Relaxed structures: Hf3Sc on amorphous ZrO2

The learned potential PET-MAD made the oxide and the electrode by melting and quenching. DFT then relaxed the atoms toward forces of 0.1 eV/Å.

A periodic stack of oxide and electrode (Hf40O84Sc13Zr42), relaxed in r2SCAN:
179
Lattice="10.5 0 0 0 10.5 0 0 0 25.112" pbc="T T T"
Zr 3.126 2.653 0.187
Zr 1.025 5.761 0.217
Zr 2.934 9.428 0.17
Zr 6.679 0.725 0.594
Zr 9.958 2.167 0.64
O 8.132 7.227 0.713
Zr 9.374 9.109 0.675
O 0.263 0.182 0.874
O 5.064 2.205 0.909
O 4.548 8.535 0.941
O 0.119 7.393 1.093
O 0.352 4.037 1.159
O 7.845 2.441 1.272
O 7.489 9.486 1.388
O 2.848 0.668 1.469
Zr 6.44 3.864 1.694
O 4.836 6.303 1.759
Zr 6.685 7.623 2.035
O 2.192 8.823 2.112
O 2.766 3.095 2.159
O 1.971 5.978 2.275
O 7.117 5.613 2.503
O 5.681 0.385 2.605
O 0.072 2.034 2.729
Zr 1.163 0.198 2.82
Zr 3.631 7.568 2.83
Zr 4.103 1.625 2.926
O 10.242 9.154 2.855
Zr 0.604 7.25 3.127
O 5.231 3.377 3.245
Zr 1.272 3.989 3.233
O 8.211 7.654 3.474
O 8.123 0.253 3.699
O 10.223 5.452 3.687
O 7.759 3.57 3.773
O 5.329 8.34 3.782
O 2.646 0.706 4.138
Zr 8.252 5.673 4.187
Zr 9.092 2.05 4.41
O 2.23 7.619 4.408
Zr 6.298 10.29 4.542
O 2.62 4.5 4.575
Zr 9.18 9.281 4.639
O 0.055 0.346 4.778
O 4.933 1.371 4.905
O 0.376 3.1 5.091
Zr 6.149 3.071 5.075
O 10.207 7.624 5.393
O 7.326 1.471 5.64
O 7.518 8.982 5.748
O 7.169 6.389 5.751
O 5.187 4.58 6
Zr 3.516 0.401 6.268
Hf 0.703 1.435 6.46
Zr 3.223 4.368 6.471
Zr 1.577 7.627 6.523
Zr 5.683 7.758 6.518
O 2.802 2.329 6.563
O 5.23 9.839 6.562
O 1.774 9.83 6.672
Sc 10.249 4.332 6.751
O 3.632 7.398 6.886
O 1.522 5.508 6.964
Sc 8.68 7.493 7.037
Sc 6.853 4.95 7.298
Hf 8.314 2.05 7.367
Hf 1.454 9.908 8.842
Hf 5.464 10.174 8.768
Hf 3.117 2.16 8.873
Hf 3.654 7.564 9.026
Hf 1.564 5.074 9.15
Sc 8.634 10.039 9.235
Hf 0.089 2.245 9.326
Hf 6.779 7.32 9.391
Hf 8.816 4.752 9.52
Hf 6.626 2.553 9.628
Hf 4.722 4.814 9.605
Hf 10.162 7.497 9.675
Hf 3.484 0.149 11.361
Hf 6.677 0.281 11.627
Hf 1.841 8.15 11.685
Sc 10.416 10.476 11.735
Hf 1.587 2.833 11.801
Hf 8.826 2.764 11.81
Hf 4.664 2.863 11.824
Hf 5.14 8.047 11.798
Hf 6.872 5.21 11.925
Hf 3.122 5.543 11.879
Sc 10.375 5.495 11.917
Hf 8.255 8.084 11.898
Hf 1.902 9.994 14.021
Sc 6.747 2.379 14.073
Hf 5.103 10.062 14.148
Hf 3.426 7.427 14.217
Hf 10.266 7.6 14.199
Hf 8.225 10.148 14.202
Hf 10.405 2.027 14.43
Hf 3.072 2.156 14.399
Hf 8.882 4.684 14.412
Hf 1.531 4.777 14.367
Hf 4.78 4.78 14.455
Hf 6.835 7.319 14.452
Sc 10.306 9.874 16.244
Hf 4.853 6.771 16.688
Hf 3.467 9.326 16.674
Hf 6.6 9.342 16.747
Sc 7.035 4.691 16.845
Hf 8.334 1.826 16.852
Hf 3.067 4.13 16.934
Sc 1.568 7.009 16.871
Hf 0.151 3.769 16.959
Sc 1.989 1.262 17.198
Sc 5.241 1.506 17.168
Sc 8.76 7.277 17.261
O 6.668 3.186 18.13
O 0.009 7.446 18.325
O 3.693 2.641 18.358
O 2.43 5.66 18.364
O 8.119 5.669 18.414
O 5.298 6.149 18.596
O 7.373 8.389 18.633
O 8.595 1.721 18.95
O 0.198 4.01 19.071
Zr 7.673 0.013 19.342
O 1.733 0.78 19.254
O 5.594 1.111 19.321
Zr 1.042 9.173 19.298
Zr 8.566 3.802 19.514
Zr 3.608 7.223 19.476
Zr 5.318 3.201 19.727
Zr 3.797 0.09 19.777
Zr 1.918 2.777 19.843
Zr 0.729 6.112 19.758
Zr 6.894 6.682 19.905
O 9.54 9.679 19.852
O 6.685 4.678 20.441
O 3.525 3.873 20.608
O 2.751 8.938 20.598
O 5.311 7.611 20.76
O 9.559 5.436 20.851
O 2.508 6.253 21.015
O 0.42 7.895 21.168
O 2.935 1.281 21.428
O 8.819 2.886 21.411
O 5.002 10.194 21.474
O 5.837 2.528 21.556
O 7.639 10.335 21.681
O 1.152 3.286 21.839
O 7.737 7.646 21.795
Zr 9.355 9.089 21.797
O 10.162 0.445 22.368
Zr 2.841 4.541 22.457
Zr 2.112 7.743 22.539
Zr 5.876 8.664 22.469
Zr 9.89 4.382 22.567
Zr 4.912 1.158 22.834
Zr 8.359 1.495 22.816
O 4.601 5.528 22.821
Zr 1.551 0.987 22.894
O 7.789 4.99 22.892
Zr 6.056 4.095 23.009
O 1.276 5.763 23.082
O 4 8.192 23.204
O 4.004 3.018 23.365
O 1.581 9.485 23.478
O 6.622 2.142 23.822
O 9.338 8.456 23.811
O 9.407 2.881 23.913
Zr 8.156 6.743 23.911
O 5.876 10.224 24.025
O 3.336 0.686 24.117
O 6.199 7.325 24.082
O 9.74 5.552 24.299
O 1.295 2.189 24.501
O 8.58 0.522 24.769
O 2.908 4.736 24.838
Zr 4.44 6.491 24.783
O 2.449 7.323 24.805
O 5.918 4.721 25.012

A periodic stack of oxide and electrode (Hf40O84Sc13Zr42), relaxed in r2SCAN:
179
Lattice="10.5 0 0 0 10.5 0 0 0 25.3111" pbc="T T T"
Zr 3.814 10.474 0.108
Zr 6.968 0.951 0.18
Zr 1.872 3.444 0.342
O 2.896 1.663 0.661
Zr 6.703 5.929 0.814
Zr 9.059 3.284 0.875
Zr 8.86 8.748 1.199
O 0.381 4.657 1.268
O 5.298 0.73 1.513
O 0.087 2.159 1.516
Zr 1.556 8.311 1.454
O 2.919 6.595 1.572
O 7.294 2.547 1.667
O 10.305 7.08 1.736
O 8.092 0.087 1.955
O 8.334 4.985 2.025
O 0.048 9.64 2.108
O 3.171 9.861 2.07
O 2.971 3.572 2.311
O 5.609 5.092 2.378
O 7.521 7.795 2.464
Zr 3.632 1.645 2.656
Zr 10.37 0.875 3.032
Zr 3.573 5.352 3.089
Zr 10.209 5.587 3.187
Zr 6.987 0.873 3.461
O 5.438 2.468 3.487
Zr 7.06 3.993 3.53
O 1.765 1.321 3.574
O 1.8 8.19 3.565
O 8.789 2.078 3.679
Zr 3.714 8.998 3.922
O 1.542 5.583 4.019
O 4.481 7.088 3.978
O 5.766 9.719 4.022
Zr 7.148 8.182 4.43
O 9.183 4.375 4.65
O 9.855 7.019 4.561
O 8.208 9.932 4.68
O 3.914 0.885 4.837
O 7.102 5.964 4.805
O 3.7 4.51 5.074
O 10.392 0.712 5.22
Zr 1.312 7.404 5.336
O 7.066 2.306 5.419
Zr 4.922 2.752 5.491
Zr 9.236 2.507 5.74
Zr 1.917 1.179 5.787
Zr 5.208 5.851 5.761
O 2.644 9.372 5.781
O 5.601 8.081 6.129
Zr 8.753 5.822 6.263
O 2.961 6.595 6.344
O 8.24 7.894 6.321
Hf 4.746 10.005 6.367
Zr 9.34 9.729 6.548
O 3.1 2.699 6.642
O 0.613 2.771 6.697
Zr 2.101 4.606 6.798
O 0.342 5.834 6.791
O 0.482 8.448 7.022
O 5.673 3.919 7.062
O 8.537 3.892 7.285
O 8.896 1.179 7.463
Sc 6.92 2.228 7.676
Sc 6.804 7.874 7.852
Hf 1.987 9.739 8.088
Hf 3.784 7.271 8.15
Hf 0.261 1.668 8.626
Hf 3.709 2.34 8.591
Hf 0.4 6.986 8.648
Hf 5.774 5.023 8.775
Hf 5.05 10.247 9.24
Sc 8.826 4.402 9.336
Hf 8.076 10.458 9.337
Hf 2.845 5.234 9.79
Hf 8.254 7.342 10.444
Hf 10.463 9.649 10.64
Hf 2.682 0.625 10.758
Hf 6.622 1.856 10.913
Hf 5.226 6.741 10.903
Hf 2.497 8.145 11.043
Sc 1.458 3.226 11.347
Hf 4.52 3.741 11.396
Hf 10.417 5.869 11.57
Hf 9.384 2.181 11.725
Sc 5.9 9.348 11.98
Hf 7.474 4.617 12.282
Hf 2.575 5.68 12.901
Sc 8.573 10.19 13.03
Hf 0.998 0.441 13.124
Hf 4.685 1.311 13.267
Hf 0.61 8.107 13.532
Sc 8.404 7.177 13.55
Hf 5.437 6.948 13.887
Hf 3.417 9.108 14.025
Hf 10.142 4.102 14.061
Hf 7.695 2.306 14.365
Hf 2.309 2.688 14.44
Hf 4.964 4.046 14.522
Hf 6.118 9.974 15.085
Hf 10.352 1.204 15.671
Hf 7.346 5.463 15.655
Hf 3.003 6.177 15.658
Hf 10.489 6.283 16.242
Sc 8.552 8.685 16.31
Sc 1.314 8.873 16.71
Hf 3.443 0.501 16.841
Sc 5.912 2.109 16.832
Sc 4.857 7.964 16.842
Sc 9.333 3.628 17.064
Hf 2.081 3.714 17.28
Hf 4.988 4.838 17.686
O 0.483 5.071 18.017
Hf 8.583 0.89 18.077
O 4.046 9.369 18.117
O 8.128 9.236 18.289
Hf 1.043 1.267 18.548
O 5.811 3.072 18.72
Sc 7.363 6.675 18.717
Zr 2.392 6.39 18.757
Zr 6.043 9.984 18.829
O 1.385 8.384 18.854
O 3.401 4.371 19.005
O 8.755 3.142 19.065
Zr 9.905 8.617 19.195
Zr 3.903 2.27 19.456
O 9.995 0.264 19.659
O 9.243 6.579 19.694
O 6.213 8.038 19.67
O 7.344 0.854 19.826
Zr 10.384 4.368 19.927
Zr 2.858 9.614 19.959
O 6.486 5.383 20.107
O 3.527 7.549 20.153
O 4.615 0.224 20.436
O 2.169 1.288 20.402
Zr 7.068 3.37 20.381
O 1.383 5.655 20.555
Zr 5.197 7.035 21.188
O 9.194 8.715 21.199
Zr 8.7 0.296 21.388
O 5.486 2.604 21.506
O 8.908 4.629 21.502
O 0.696 3.404 21.669
Zr 8.882 6.703 21.735
O 1.73 9.585 21.778
O 8.119 2.258 21.851
Zr 2.252 4.964 22.276
O 4.414 5.358 22.295
Zr 1.769 1.478 22.428
O 7.074 6.991 22.438
O 5.062 8.62 22.411
Zr 5.283 0.511 22.454
O 10.253 0.962 22.489
O 7.119 10.159 22.484
O 3.101 3.141 22.629
O 2.625 7.002 22.942
Zr 9.572 3.007 23.036
O 10.398 6.896 23.031
O 3.354 0.523 23.378
Zr 1.322 8.443 23.387
Zr 5.041 3.753 23.532
Zr 6.615 8.395 23.888
O 5.717 1.92 24.045
O 0.908 2.473 24.16
O 1.528 5.104 24.245
O 9.325 4.472 24.462
O 5.523 10.049 24.497
O 8.532 2.013 24.677
O 6.475 4.634 24.681
Zr 3.288 6.476 24.847
O 3.751 4.391 25.022
O 2.753 8.752 24.991
O 7.896 9.635 24.958
Zr 10.323 6.216 25.072
O 5.378 7.212 25.131
O 0.073 8.577 25.067
O 8.202 7.075 25.184

A periodic stack of oxide and electrode (Hf40O84Sc13Zr42), relaxed in r2SCAN:
179
Lattice="10.5 0 0 0 10.5 0 0 0 25.4531" pbc="T T T"
Zr 4.553 0.653 0.081
O 2.935 2.201 0.154
Zr 4.056 4.285 0.343
O 1.858 8.22 0.307
Zr 7.508 9.439 0.291
O 9.331 3.461 0.394
Zr 7.596 2.219 0.511
O 5.829 5.323 0.727
O 5.465 2.511 0.754
O 0.819 0.911 1.047
O 3.065 5.993 1.169
O 10.014 8.991 1.174
O 8.537 0.591 1.333
O 6.073 0.111 1.385
O 3.3 10.211 1.362
O 8.275 5.762 1.593
O 0.35 5.904 1.621
O 1.165 3.46 1.754
Zr 3.036 8.186 1.924
O 5.026 7.96 2.054
O 7.587 8.266 2.174
Zr 2.405 1.718 2.273
O 3.711 3.652 2.349
Zr 6.451 6.527 2.32
O 7.484 3.279 2.405
Zr 9.578 4.168 2.47
Zr 9.537 7.383 2.475
Zr 9.974 0.2 2.71
Zr 2.122 5.069 2.901
Zr 5.621 2.575 3.039
O 9.909 2.242 3.193
Zr 5.506 9.834 3.183
O 4.183 1.049 3.32
O 1.984 7.193 3.31
O 1.416 0.2 3.54
O 9.924 8.845 3.78
O 6.631 0.981 3.968
O 9.235 6.049 3.954
O 3.752 9.079 4.038
O 0.488 4.423 4.065
O 6.39 6.108 4.254
O 2.257 2.431 4.381
O 6.637 9.042 4.605
O 5.272 3.567 4.69
O 3.148 5.312 4.684
O 9.449 0.548 4.904
Zr 2.88 0.306 5.049
Zr 0.237 2.393 5.139
Zr 3.022 7.334 5.269
Zr 7.505 0.161 5.685
Zr 0.076 9.41 5.691
O 9.137 3.486 5.827
Zr 6.998 4.084 5.76
Zr 10.124 5.425 5.849
Zr 6.817 7.435 5.847
Zr 3.467 3.605 5.899
O 0.93 7.006 5.945
O 3.997 1.55 6.048
O 2.151 9.106 6.056
O 1.08 0.834 6.347
O 8.089 5.87 6.334
O 4.805 7.516 6.277
O 8.552 8.74 6.314
O 1.306 3.913 6.413
O 7.144 2.087 6.474
O 6.053 10.262 7.016
Sc 5.347 1.721 7.508
Hf 1.477 7.658 7.918
Hf 8.447 2.587 8.061
O 3.53 3.007 8.089
Hf 7.517 5.503 8.348
Hf 4.542 7.017 8.273
Hf 9.252 8.536 8.33
Hf 0.641 0.582 8.44
Sc 1.685 4 8.386
Sc 6.116 9.747 8.917
Hf 4.931 4.253 9.249
Hf 9.999 5.805 9.702
Hf 3.421 1.72 9.963
Hf 8.767 0.224 10.264
Hf 10.16 2.846 10.369
Hf 7.59 7.647 10.434
Hf 3.505 9.147 10.367
Hf 2.362 6.248 10.544
Hf 6.503 1.922 10.594
Hf 0.028 8.171 11.29
Hf 7.565 4.755 11.396
Hf 1.174 0.393 11.539
Sc 5.079 6.762 11.815
Hf 2.099 3.406 11.921
Hf 4.901 3.607 12.233
Hf 6.166 9.645 12.393
Hf 0.01 5.338 12.662
Hf 3.728 0.923 12.946
Hf 2.638 8.544 13.014
Sc 9.061 2.567 13.081
Sc 9.206 10.005 13.308
Hf 8.027 7.125 13.401
Sc 2.784 5.592 13.965
Hf 6.441 1.725 14.097
Hf 6.295 4.89 14.437
Hf 0.238 7.69 14.702
Hf 1.022 3.056 14.772
Hf 1.56 0.102 14.885
Hf 3.98 3.058 15.09
Hf 9.302 4.793 15.232
Hf 4.559 7.619 15.233
Hf 7.175 9.39 15.335
Hf 4.597 0.085 15.989
Hf 9.312 1.135 16.017
Sc 7.699 6.47 16.688
Sc 6.521 2.984 16.924
Sc 1.694 5.451 16.939
Hf 4.93 5.361 17.226
Hf 9.373 8.801 17.292
Hf 2.411 8.85 17.314
O 8.247 2.028 17.638
Sc 1.982 1.677 17.669
Hf 7.217 0.229 18.09
Sc 9.563 3.536 18.054
Sc 5.577 8.132 18.102
O 1.458 6.831 18.433
O 3.169 4.819 18.452
O 1.987 10.273 18.831
O 0.218 2.172 19.081
O 3.814 8.52 19.14
O 3.366 1.997 19.196
Zr 4.2 0.11 19.286
O 10.069 8.499 19.273
Zr 7.207 5.328 19.509
Zr 3.157 6.666 19.543
Zr 0.103 0.002 19.602
Zr 4.389 3.687 19.735
O 6.243 9.764 19.683
O 9.302 4.505 19.835
Zr 10.445 6.457 19.896
Zr 8.032 8.614 20.27
O 6.556 7.037 20.535
O 1.739 7.673 20.94
Zr 0.137 3.052 21.035
O 1.14 4.87 21.139
O 3.83 5.489 21.149
O 1.1 1.107 21.164
O 6.141 4.236 21.179
O 9.264 10.173 21.181
O 9.266 7.178 21.409
O 3.802 10.297 21.436
O 3.818 2.91 21.734
O 6.673 1.176 22.008
O 9.107 2.525 22.066
Zr 5.604 6.255 22.101
Zr 2.658 1.227 22.398
O 7.32 8.97 22.393
O 4.539 7.983 22.47
Zr 2.443 8.293 22.616
Zr 5.825 2.889 22.738
Zr 2.626 4.578 22.668
Zr 5.551 9.914 22.662
Zr 8.616 0.717 22.806
O 1.429 2.898 22.965
O 7.27 6.049 23.169
Zr 8.898 7.626 23.334
O 4.581 1.264 23.545
O 2.509 6.474 23.485
O 4.539 4.467 23.722
O 0.503 8.068 23.671
O 2.204 10.152 23.682
O 10.308 1.179 24.155
O 9.056 9.535 24.212
O 7.125 3.498 24.253
O 9.719 5.943 24.411
O 7.287 0.806 24.514
O 5.464 9.48 24.629
O 1.932 4.483 24.792
Zr 7.805 5.32 25.024
Zr 0.48 9.837 24.991
Zr 1.14 6.41 25.115
O 7.659 7.527 25.092
Zr 0.805 2.684 25.192

A periodic stack of oxide and electrode (Hf40O84Sc13Zr42), relaxed in r2SCAN:
179
Lattice="10.5 0 0 0 10.5 0 0 0 25.2665" pbc="T T T"
Zr 7.028 8.896 0.012
O 7.739 0.328 0.078
O 8.286 3.268 0.136
Zr 6.476 2.032 0.239
Zr 3.991 6.146 0.201
O 3.622 8.096 0.893
O 10.118 1.695 1.012
O 8.188 7.543 1.133
O 2.298 0.141 1.191
O 0.25 4.229 1.274
O 10.107 9.512 1.268
O 3.088 4.732 1.578
O 4.96 1.991 1.674
O 0.353 7.043 1.669
O 5.394 6.36 1.808
O 6.056 9.293 1.79
O 7.9 4.946 1.89
O 7.422 1.9 2.225
Zr 0.739 0.499 2.322
Zr 8.994 3.166 2.304
Zr 1.235 5.48 2.605
Zr 3.773 3.173 2.705
Zr 4.481 8.194 2.734
Zr 9.347 8.095 2.768
Zr 6.442 0.35 3.176
O 2.151 1.971 3.177
Zr 6.629 5.601 3.309
O 2.828 7.106 3.556
O 8.211 9.793 3.552
O 10.007 1.709 3.654
O 10.308 4.285 3.678
O 4.55 9.943 3.741
O 5.059 4.361 3.795
O 0.375 9.501 3.777
O 2.391 4.413 4.159
O 0.11 6.778 4.159
O 8.057 6.874 4.164
O 7.791 3.993 4.292
O 5.41 7.12 4.274
O 5.711 1.606 4.67
Zr 1.032 2.859 4.702
Zr 3.914 5.757 5.022
Zr 1.402 8.142 5.088
Zr 9.431 0.056 5.172
Zr 9.201 5.335 5.209
Zr 4.657 0.089 5.777
O 2.822 9.44 5.774
Zr 6.674 3.202 5.911
O 0.453 1.326 5.986
Zr 6.437 7.952 5.963
O 8.158 1.557 6.133
O 0.297 4.086 6.24
O 2.362 6.583 6.204
O 8.202 9.173 6.288
O 4.508 4.211 6.407
O 9.665 6.338 6.992
Hf 1.656 0.09 7.151
Sc 9.682 2.558 7.321
O 5.542 1.632 7.442
Hf 3.675 8.05 7.444
Hf 7.271 0.191 7.496
Sc 3.668 2.746 7.505
Sc 1.08 5.605 7.516
Sc 9.601 8.35 7.544
O 5.548 9.359 7.669
Hf 5.376 5.573 7.835
Hf 8.277 5.309 8.379
Hf 4.358 0.183 9.098
Hf 6.234 2.766 9.266
Hf 6.654 8.141 9.354
Hf 1.541 1.668 9.555
Hf 9.409 10.363 9.708
Hf 3.306 6.509 9.975
Hf 1.702 9.147 9.997
Hf 8.847 2.779 10.277
Hf 0.79 4.626 10.433
Hf 9.673 7.311 10.557
Hf 3.664 3.585 10.692
Hf 6.209 5.497 10.71
Hf 6.818 0.318 11.256
Sc 4.575 8.583 11.78
Sc 3.288 0.88 12.056
Hf 0.469 2.238 12.076
Hf 8.899 4.857 12.264
Hf 1.683 7.279 12.353
Hf 6.175 3.065 12.541
Hf 7.505 8.061 12.491
Sc 10.291 9.766 12.629
Hf 4.215 5.596 12.807
Hf 1.356 4.567 13.493
Sc 8.491 1.676 13.816
Hf 5.517 0.433 14.112
Hf 6.831 5.584 14.29
Hf 9.778 7.051 14.255
Hf 2.546 9.391 14.337
Hf 3.801 3.059 14.503
Hf 0.965 1.678 14.824
Hf 5.349 7.986 14.99
Hf 2.893 6.247 15.23
Hf 8.038 9.408 15.155
Hf 9.391 4.3 15.32
Hf 6.618 2.843 16.015
Sc 0.29 9.706 16.554
Sc 3.063 0.901 16.73
Hf 8.052 6.656 16.844
Sc 5.81 10.236 16.944
Hf 1.652 3.76 17.027
Sc 5.133 5.33 16.991
Hf 0.645 6.731 17.06
Hf 3.252 8.412 17.117
Sc 9.367 2.044 17.179
O 7.357 2.185 18.228
O 6.734 6.139 18.425
O 0.205 2.946 18.535
O 9.431 6.651 18.525
O 9.894 10.371 18.473
O 2.824 1.607 18.656
O 5.931 10.019 18.934
O 2.207 4.389 19.028
O 4.807 4.492 18.954
O 3.95 8.074 19.049
Zr 7.882 0.336 19.247
Zr 6.957 4.126 19.156
O 1.245 6.802 19.169
Zr 6.117 7.909 19.326
Zr 0.834 1.148 19.402
Zr 10.497 4.881 19.377
Zr 10.183 8.359 19.357
Zr 3.826 10.208 19.622
Zr 3.261 6.125 19.723
Zr 3.647 3.053 19.913
O 8.096 8.816 19.909
O 9.283 1.515 20.32
O 8.619 4.558 20.396
O 1.884 9.939 20.377
O 4.389 1.329 20.809
O 5.316 6.616 20.778
O 1.733 2.272 20.937
O 6.325 3.325 21.031
O 7.083 0.431 21.241
O 4.827 9.247 21.319
O 3.443 4.452 21.402
O 0.513 5.149 21.369
O 2.68 7.163 21.427
O 10.306 9.018 21.395
Zr 8.197 2.223 21.9
O 8.052 7.212 22.003
Zr 8.338 9.23 22.08
Zr 1.741 8.858 22.193
Zr 9.138 5.575 22.295
Zr 5.255 0.493 22.562
Zr 5.174 7.584 22.584
Zr 2.209 2.122 22.825
Zr 5.425 3.981 22.827
Zr 2.058 5.66 22.803
O 8.999 0.578 22.936
O 9.411 3.466 22.887
O 0.499 7.058 22.947
O 2.889 0.123 22.954
O 7.195 4.973 23.127
O 6.486 9.211 23.197
O 4.146 2.428 23.258
O 6.605 2.072 23.35
O 4.215 5.66 23.44
O 3.546 8.227 23.557
O 1.598 3.894 23.725
O 0.688 1.554 24.048
O 8.948 8.733 24.166
O 1.064 9.255 24.249
O 9.386 5.695 24.468
O 6.052 7.072 24.611
Zr 9.809 0.133 24.75
O 5.008 0.204 24.696
Zr 10.34 3.353 24.747
O 1.998 6.339 24.854
Zr 0.07 7.466 24.938
Zr 3.201 9.776 24.943
O 5.728 4.127 25.096
Zr 7.385 5.434 25.192

A periodic stack of oxide and electrode (Hf40O84Sc13Zr42), relaxed in r2SCAN:
179
Lattice="10.5 0 0 0 10.5 0 0 0 24.9681" pbc="T T T"
Zr 9.756 0.388 0.177
Zr 2.046 8.185 0.165
Zr 7.466 3.033 0.353
Zr 9.734 5.683 0.467
O 0.452 9.323 0.505
O 3.337 4.16 0.583
O 3.299 1.245 0.879
O 0.738 4.029 0.946
O 0.993 6.601 0.985
O 3.753 6.754 1.051
O 5.804 9.717 1.151
O 0.803 1.453 1.305
O 6.362 7.173 1.314
O 6.071 1.779 1.414
O 6.011 4.457 1.507
O 3.053 9.22 1.501
O 8.49 9.425 1.504
O 8.693 1.586 1.648
O 8.699 4.296 1.588
Zr 2.348 5.286 1.967
O 9.033 6.764 2.026
Zr 7.23 0.215 2.482
Zr 10.249 2.932 2.502
Zr 4.67 8.291 2.462
Zr 2.365 0.376 2.589
Zr 7.221 6.077 2.832
Zr 5.393 3.116 2.992
Zr 9.598 8.412 3.135
O 3.806 1.649 3.329
O 3.753 4.307 3.302
O 1.148 4.246 3.417
O 3 6.819 3.407
O 5.538 6.957 3.731
O 0.874 9.524 3.688
O 1.027 1.648 3.751
O 6.036 9.662 3.815
O 6.734 1.815 3.887
O 3.528 9.49 3.909
O 8.711 10.165 4.035
O 8.037 7.573 4.107
O 6.381 4.601 4.174
O 9.251 3.362 4.258
O 0.33 6.951 4.305
Zr 2.573 2.937 4.819
Zr 4.41 5.641 4.778
Zr 2.034 8.038 4.755
Zr 4.801 0.561 5.012
Zr 0.228 4.979 5.254
O 4.623 2.854 5.374
Zr 0.514 0.535 5.49
O 2.68 0.913 5.55
Zr 7.878 2.411 5.532
O 2.472 4.996 5.479
Zr 7.421 9.134 5.462
O 3.623 7.241 5.957
O 6.695 0.631 6.083
O 0.885 2.902 6.067
O 9.303 1.304 6.39
O 1.602 9.347 6.371
O 9.085 5.012 6.457
O 6.948 7.343 6.549
O 6.827 3.226 7.062
Zr 7.151 5.35 7.171
Sc 5.044 7.872 7.272
Sc 2.625 5.814 7.37
Hf 3.02 0.237 7.519
Hf 4.616 3.033 7.485
Hf 6.024 0.107 8.015
Hf 1.508 2.998 8.008
Hf 0.743 8.671 8.117
Sc 10.127 5.534 8.208
Hf 8.064 8.208 8.238
Sc 9.327 0.574 8.335
Sc 7.04 3.058 9.369
Hf 4.984 5.413 9.521
Sc 3.739 8.888 9.809
Hf 8.052 5.809 10.092
Hf 1.689 6.622 10.142
Hf 1.466 0.623 10.17
Hf 4.485 1.478 10.327
Sc 10.022 3.067 10.624
Hf 6.543 8.186 10.697
Hf 9.631 8.685 10.74
Sc 2.616 3.837 10.967
Hf 7.491 0.549 11.072
Hf 4.129 6.675 11.961
Hf 5.5 3.82 12.17
Hf 1.868 8.826 12.206
Sc 10.464 5.917 12.321
Hf 4.872 9.65 12.583
Hf 10.284 0.511 12.836
Hf 7.56 6.054 12.866
Hf 2.887 1.329 13.091
Sc 8.26 2.993 13.054
Hf 7.921 9.006 13.231
Sc 0.64 3.189 14.04
Hf 5.694 1.427 14.231
Hf 2.258 6.375 14.342
Hf 10.48 8.338 14.394
Hf 5.67 7.412 14.555
Hf 3.021 9.266 14.948
Hf 4.106 3.948 14.96
Sc 6.906 4.388 15.227
Hf 8.288 0.454 15.37
Hf 9.759 5.637 15.403
Hf 0.756 0.34 16.131
Hf 3.615 1.44 16.425
Hf 1.746 4.262 16.57
Sc 8.15 7.838 16.638
Hf 9.447 2.868 16.663
Hf 4.144 6.563 16.735
Hf 5.69 9.708 16.762
Hf 1.148 7.682 16.97
Hf 6.503 2.146 17.284
O 1.915 0.911 17.774
Zr 6.96 5.278 18.126
O 3.146 7.807 18.062
Hf 8.799 0.106 18.257
Hf 4.192 3.736 18.392
O 7.344 7.341 18.509
O 9.877 1.741 18.65
O 4.808 5.763 18.6
Zr 2.96 9.817 18.611
O 2.164 4.56 18.739
O 5.329 9.393 18.789
Zr 10.415 5.235 18.871
O 6.205 3.522 19.025
O 0.994 6.969 19
O 7.22 1.198 19.146
Zr 1.368 2.453 19.127
O 8.489 4.967 19.384
Zr 3.059 6.455 19.711
O 3.453 2.416 19.799
Zr 8.432 2.897 19.807
O 8.854 9.316 19.87
O 1.379 10.111 20.046
Zr 5.195 0.778 20.058
Zr 6.534 8.079 20.197
Zr 0.22 8.452 20.232
O 10.49 3.681 20.34
O 4.673 7.497 20.771
O 6.517 9.995 21.068
O 2.726 5.006 21.185
O 2.122 7.635 21.221
O 3.71 10.157 21.196
O 1.524 1.995 21.333
O 10.165 6.593 21.285
O 9.099 1.436 21.376
O 5.331 2.428 21.394
O 6.695 5.724 21.39
O 8.368 3.821 21.849
Zr 3.307 3.094 21.858
O 7.795 8.031 21.906
Zr 8.427 10.098 21.893
Zr 1.726 0.09 22.075
O 10.45 9.468 22.096
Zr 6.332 3.913 22.321
Zr 1.379 5.881 22.392
Zr 8.43 6.14 22.4
Zr 10.19 2.88 22.488
Zr 4.073 8.368 22.534
O 4.528 4.449 23.128
O 1.631 3.772 23.154
O 3.404 1.722 23.403
O 10.105 5.16 23.419
O 0.666 1.208 23.648
O 2.651 6.84 23.597
O 2.6 9.415 23.551
O 5.374 9.696 23.596
O 5.453 7.219 23.762
O 6.243 2.216 23.881
O 8.2 10.094 23.939
O 7.075 4.76 24.101
O 9.092 2.466 24.227
O 8.488 7.05 24.314
Zr 4.95 0.861 24.651
Zr 6.918 8.461 24.683
Zr 2.022 2.552 24.883
Zr 4.98 5.5 24.863
